Relaxed crystal structures

Cs2TeS4 (C2/m), relaxed in r2SCAN+rVV10:
{"group": "C2/m", "cell": {"a": 11.503, "b": 8.327, "c": 5.068, "beta": 112.41}, "sites": [["Cs", "4i", 0.3216, 0, 0.6903], ["Te", "2a", 0, 0, 0], ["S", "8j", 0.0663, 0.2316, 0.7068]]}

Cs2TeSe4 (C2/m), relaxed in r2SCAN+rVV10:
{"group": "C2/m", "cell": {"a": 11.642, "b": 8.8, "c": 5.343, "beta": 116.09}, "sites": [["Cs", "4i", 0.3243, 0, 0.6642], ["Te", "2a", 0, 0, 0], ["Se", "8j", 0.0791, 0.2292, 0.7344]]}

K2TeS4 (C2/m), relaxed in r2SCAN+rVV10:
{"group": "C2/m", "cell": {"a": 10.257, "b": 7.982, "c": 4.937, "beta": 113.99}, "sites": [["K", "4i", 0.3236, 0, 0.6867], ["Te", "2a", 0, 0, 0], ["S", "8j", 0.0788, 0.243, 0.7153]]}
